Relaxed structures: Pnma SnS(100) on P3121 Te(10-10)

3 cells of SnS(100) on 2 of Te(10-10), with [001] along [1-210]; the film is strained by +0.9% and +0.1% in the plane and −0.2% along its normal. The learned potential PET-MAD placed the film on the substrate, for up to three pairs of terminations. DFT then relaxed up to 6 Å on each side of the interface, with the rest of the substrate held and the rest of the film rigid, and the same atoms of each slab alone.

The interface (24 S, 24 Sn and 36 Te atoms), relaxed in r2SCAN+rVV10:
84
Lattice="4.4666 0 0 0 11.9007 0 0 0 57.6" pbc="T T F"
Te 2.749 5.838 6.752
Te 2.749 11.788 6.752
Te 1.069 1.902 7.665
Te 1.069 7.852 7.665
Te 2.817 3.876 8.777
Te 2.817 9.826 8.777
Te 0.573 5.936 10.672
Te 0.573 11.886 10.672
Te 3.282 1.983 11.686
Te 3.282 7.934 11.686
Te 0.592 3.967 12.712
Te 0.592 9.917 12.712
Te 2.826 0 14.528
Te 2.826 5.95 14.528
Te 1.048 1.983 15.554
Te 1.048 7.934 15.554
Te 2.826 3.967 16.58
Te 2.826 9.917 16.58
Te 0.592 0 18.396
Te 0.592 5.95 18.396
Te 3.282 1.983 19.422
Te 3.282 7.934 19.422
Te 0.592 3.967 20.448
Te 0.592 9.917 20.448
Te 2.826 0 22.264
Te 2.826 5.95 22.264
Te 1.048 1.983 23.29
Te 1.048 7.934 23.29
Te 2.819 3.97 24.313
Te 2.805 9.929 24.316
Te 0.587 5.999 26.149
Te 0.583 0.076 26.216
Te 3.257 7.955 27.206
Te 3.33 2.072 27.3
Te 0.538 4.126 28.243
Te 0.526 9.947 28.172
Sn 2.788 5.578 31.128
Sn 2.735 1.6 31.208
Sn 2.79 9.576 31.188
S 0.047 7.57 31.462
S 0.015 3.577 31.566
S 0.038 11.558 31.574
S 2.274 5.59 33.688
S 2.275 9.549 33.745
S 2.271 1.623 33.776
Sn 0.556 3.614 34.124
Sn 0.544 7.565 34.051
Sn 0.55 11.538 34.134
Sn 3.877 1.626 36.75
Sn 3.877 5.593 36.75
Sn 3.877 9.56 36.75
S 2.155 3.602 37.098
S 2.155 7.569 37.098
S 2.155 11.536 37.098
S 4.388 1.62 39.337
S 4.388 5.587 39.337
S 4.388 9.553 39.337
Sn 1.64 3.608 39.687
Sn 1.64 7.575 39.687
Sn 1.64 11.542 39.687
Sn 2.777 1.633 42.32
Sn 2.777 5.6 42.32
Sn 2.777 9.567 42.32
S 0.029 3.623 42.67
S 0.029 7.589 42.67
S 0.029 11.556 42.67
S 2.264 1.638 44.906
S 2.264 5.605 44.906
S 2.264 9.572 44.906
Sn 0.545 3.613 45.256
Sn 0.545 7.58 45.256
Sn 0.545 11.547 45.256
Sn 3.937 1.634 47.929
Sn 3.937 5.601 47.929
Sn 3.937 9.568 47.929
S 2.208 3.618 48.275
S 2.208 7.585 48.275
S 2.208 11.552 48.275
S 4.455 1.636 50.475
S 4.455 5.603 50.475
S 4.455 9.57 50.475
Sn 1.72 3.619 50.837
Sn 1.72 7.586 50.837
Sn 1.72 11.553 50.837

The strained slab of Pnma SnS(100) alone (24 S and 24 Sn atoms), relaxed in r2SCAN+rVV10:
48
Lattice="4.4666 0 0 0 11.9007 0 0 0 33.6" pbc="T T F"
Sn 2.768 1.625 6.981
Sn 2.767 5.592 6.978
Sn 2.768 9.558 6.98
S 0.03 3.609 7.332
S 0.03 7.574 7.332
S 0.029 11.541 7.333
S 2.273 1.625 9.527
S 2.272 5.592 9.524
S 2.273 9.559 9.526
Sn 0.546 3.608 9.886
Sn 0.546 7.576 9.886
Sn 0.546 11.543 9.887
Sn 3.917 1.63 12.548
Sn 3.917 5.597 12.548
Sn 3.917 9.564 12.548
S 2.196 3.606 12.897
S 2.196 7.573 12.897
S 2.196 11.54 12.897
S 4.429 1.623 15.136
S 4.429 5.59 15.136
S 4.429 9.557 15.136
Sn 1.681 3.612 15.486
Sn 1.681 7.579 15.486
Sn 1.681 11.546 15.486
Sn 2.817 1.637 18.119
Sn 2.817 5.604 18.119
Sn 2.817 9.571 18.119
S 0.07 3.626 18.469
S 0.07 7.593 18.469
S 0.07 11.56 18.469
S 2.304 1.642 20.705
S 2.304 5.609 20.705
S 2.304 9.576 20.705
Sn 0.585 3.617 21.055
Sn 0.585 7.583 21.055
Sn 0.585 11.55 21.055
Sn 3.977 1.637 23.728
Sn 3.977 5.604 23.728
Sn 3.977 9.571 23.728
S 2.248 3.622 24.073
S 2.248 7.588 24.073
S 2.248 11.555 24.073
S 0.029 1.64 26.274
S 0.029 5.607 26.274
S 0.029 9.574 26.274
Sn 1.76 3.623 26.635
Sn 1.76 7.59 26.635
Sn 1.76 11.557 26.635
